Relaxed structures: Fm-3m Cu(111) on Pmmm KAuO2(011)

11 cells of Cu(111) on 3 of KAuO2(011), with [2-31] along [01-1]; the film is strained by +3.6% and −2.0% in the plane and −0.3% along its normal. The learned potential PET-MAD placed the film on the substrate, for up to three pairs of terminations. DFT then relaxed up to 6 Å on each side of the interface, with the rest of the substrate held and the rest of the film rigid, and the same atoms of each slab alone.

The interface (Au24Cu66K24O48), relaxed in r2SCAN+rVV10:
162
Lattice="0 6.7893 0 -9.0749 0 0 0 0 48" pbc="T T F"
O -7.558 1.448 6.75
O -4.533 1.448 6.75
O -1.508 1.448 6.75
Au -9.07 2.677 7.212
Au -6.045 2.677 7.212
Au -3.02 2.677 7.212
K -9.066 6.139 7.309
K -6.041 6.139 7.309
K -3.016 6.139 7.309
O -7.56 3.921 7.709
O -4.535 3.921 7.709
O -1.51 3.921 7.709
O -7.561 6.396 9.646
O -4.535 6.396 9.646
O -1.51 6.396 9.646
K -9.072 4.159 10.229
K -6.047 4.159 10.229
K -3.022 4.159 10.229
Au -9.073 0.763 10.3
Au -6.048 0.763 10.3
Au -3.023 0.763 10.3
O -7.561 1.93 10.932
O -4.536 1.93 10.932
O -1.511 1.93 10.932
O -7.562 4.585 12.569
O -4.537 4.585 12.569
O -1.512 4.585 12.569
K -6.05 2.333 13.261
K -3.025 2.333 13.261
K 0 2.333 13.261
Au -6.05 5.727 13.261
Au -3.025 5.727 13.261
Au 0 5.727 13.261
O -7.562 0.08 13.953
O -4.537 0.08 13.953
O -1.512 0.08 13.953
O -7.562 2.761 15.579
O -4.537 2.761 15.579
O -1.512 2.761 15.579
K -6.05 0.508 16.271
K -3.025 0.508 16.271
K 0 0.508 16.271
Au -6.05 3.903 16.271
Au -3.025 3.903 16.271
Au 0 3.903 16.271
O -7.562 5.045 16.963
O -4.537 5.045 16.963
O -1.512 5.045 16.963
O -7.562 0.937 18.588
O -4.537 0.937 18.588
O -1.512 0.937 18.588
Au -6.05 2.079 19.28
Au -3.025 2.079 19.28
Au 0 2.079 19.28
K -6.05 5.473 19.28
K -3.025 5.473 19.28
K 0 5.473 19.28
O -7.562 3.22 19.973
O -4.537 3.22 19.973
O -1.512 3.22 19.973
O -7.562 5.902 21.598
O -4.537 5.902 21.598
O -1.512 5.902 21.598
Au -6.05 0.254 22.29
Au -3.025 0.254 22.29
Au 0 0.254 22.29
K -6.05 3.649 22.29
K -3.025 3.649 22.29
K 0 3.649 22.29
O -7.562 1.396 22.982
O -4.537 1.396 22.982
O -1.512 1.396 22.982
O -7.554 4.09 24.557
O -4.528 4.051 24.636
O -1.525 4.083 24.579
K -0.051 1.83 25.227
Au -9.072 5.216 25.243
K -3.056 1.866 25.343
Au -6.046 5.208 25.273
Au -3.024 5.214 25.284
K -6.121 1.878 25.387
O -7.556 6.346 25.921
O -1.507 6.355 25.939
O -4.538 6.339 26.005
O -7.815 2.044 27.447
O -1.551 2.298 27.658
K -2.951 0.059 28.144
O -4.371 2.281 28.1
K -9.055 6.711 28.144
K -6.059 0.029 28.176
Au -9.008 3.333 28.312
Au -2.875 3.495 28.649
Au -5.952 3.359 28.663
O -7.559 4.55 29.001
O -1.284 4.633 29.152
O -3.846 5.025 29.819
Cu -7.752 4.832 30.981
Cu -8.648 2.282 31.129
Cu -1.153 4.216 31.085
Cu -5.321 5.449 31.114
Cu -6.98 0.478 31.242
Cu -4.511 1.114 31.221
Cu -2.031 1.715 31.192
Cu -6.185 2.878 31.17
Cu -3.724 3.526 31.203
Cu -2.823 6.084 31.173
Cu -0.367 6.686 31.258
Cu -8.823 3.811 33.1
Cu -6.362 4.407 33.136
Cu -5.536 0.067 33.207
Cu -3.045 0.699 33.203
Cu -0.567 1.341 33.213
Cu -7.185 1.955 33.209
Cu -4.705 2.561 33.217
Cu -2.214 3.205 33.169
Cu -3.891 5.025 33.219
Cu -1.421 5.625 33.204
Cu -8.009 6.207 33.193
Cu -1.602 0.314 35.228
Cu -8.202 0.916 35.214
Cu -5.737 1.544 35.23
Cu -3.247 2.168 35.221
Cu -0.772 2.789 35.207
Cu -7.391 3.407 35.213
Cu -4.921 4.013 35.233
Cu -2.438 4.63 35.242
Cu -9.039 5.239 35.226
Cu -6.561 5.856 35.227
Cu -4.085 6.493 35.232
Cu -6.773 0.532 37.268
Cu -4.298 1.15 37.268
Cu -1.823 1.767 37.268
Cu -8.423 2.384 37.268
Cu -5.948 3.001 37.268
Cu -3.473 3.618 37.268
Cu -0.998 4.236 37.268
Cu -7.598 4.853 37.268
Cu -5.123 5.47 37.268
Cu -2.648 6.087 37.268
Cu -0.173 6.704 37.268
Cu -5.334 0.134 39.293
Cu -2.859 0.751 39.293
Cu -0.384 1.369 39.293
Cu -6.984 1.986 39.293
Cu -4.509 2.603 39.293
Cu -2.034 3.22 39.293
Cu -8.634 3.837 39.293
Cu -6.159 4.455 39.293
Cu -3.684 5.072 39.293
Cu -1.209 5.689 39.293
Cu -7.809 6.306 39.293
Cu -1.424 0.352 41.308
Cu -8.024 0.97 41.308
Cu -5.549 1.587 41.308
Cu -3.074 2.204 41.308
Cu -0.599 2.821 41.308
Cu -7.199 3.439 41.308
Cu -4.724 4.056 41.308
Cu -2.249 4.673 41.308
Cu -8.849 5.29 41.308
Cu -6.374 5.907 41.308
Cu -3.899 6.525 41.308

The strained slab of Fm-3m Cu(111) alone (Cu66), relaxed in r2SCAN+rVV10:
66
Lattice="0 6.7893 0 -9.0749 0 0 0 0 24" pbc="T T F"
Cu -7.809 4.819 6.949
Cu -6.985 0.497 6.952
Cu -4.509 1.114 6.951
Cu -2.035 1.731 6.952
Cu -8.636 2.348 6.954
Cu -6.162 2.964 6.953
Cu -3.686 3.582 6.953
Cu -1.211 4.201 6.952
Cu -5.333 5.436 6.951
Cu -2.86 6.051 6.952
Cu -0.386 6.668 6.951
Cu -5.548 0.097 8.967
Cu -3.072 0.714 8.967
Cu -0.598 1.329 8.968
Cu -7.199 1.945 8.969
Cu -4.723 2.563 8.969
Cu -2.246 3.182 8.967
Cu -8.845 3.801 8.967
Cu -6.369 4.417 8.966
Cu -3.898 5.034 8.967
Cu -1.425 5.649 8.97
Cu -8.025 6.267 8.969
Cu -1.632 0.311 10.99
Cu -8.232 0.927 10.991
Cu -5.757 1.546 10.991
Cu -3.28 2.163 10.989
Cu -0.805 2.781 10.988
Cu -7.406 3.398 10.989
Cu -4.932 4.014 10.99
Cu -2.459 4.63 10.991
Cu -9.059 5.248 10.991
Cu -6.581 5.866 10.989
Cu -4.106 6.484 10.989
Cu -6.793 0.525 13.011
Cu -4.318 1.142 13.011
Cu -1.843 1.76 13.011
Cu -8.443 2.377 13.011
Cu -5.968 2.994 13.011
Cu -3.493 3.611 13.011
Cu -1.018 4.228 13.011
Cu -7.618 4.846 13.011
Cu -5.143 5.463 13.011
Cu -2.668 6.08 13.011
Cu -0.193 6.697 13.011
Cu -5.354 0.127 15.036
Cu -2.879 0.744 15.036
Cu -0.404 1.361 15.036
Cu -7.004 1.978 15.036
Cu -4.529 2.596 15.036
Cu -2.054 3.213 15.036
Cu -8.654 3.83 15.036
Cu -6.179 4.447 15.036
Cu -3.704 5.065 15.036
Cu -1.229 5.682 15.036
Cu -7.829 6.299 15.036
Cu -1.444 0.345 17.051
Cu -8.044 0.963 17.051
Cu -5.569 1.58 17.051
Cu -3.094 2.197 17.051
Cu -0.619 2.814 17.051
Cu -7.219 3.431 17.051
Cu -4.744 4.049 17.051
Cu -2.269 4.666 17.051
Cu -8.869 5.283 17.051
Cu -6.394 5.9 17.051
Cu -3.919 6.518 17.051
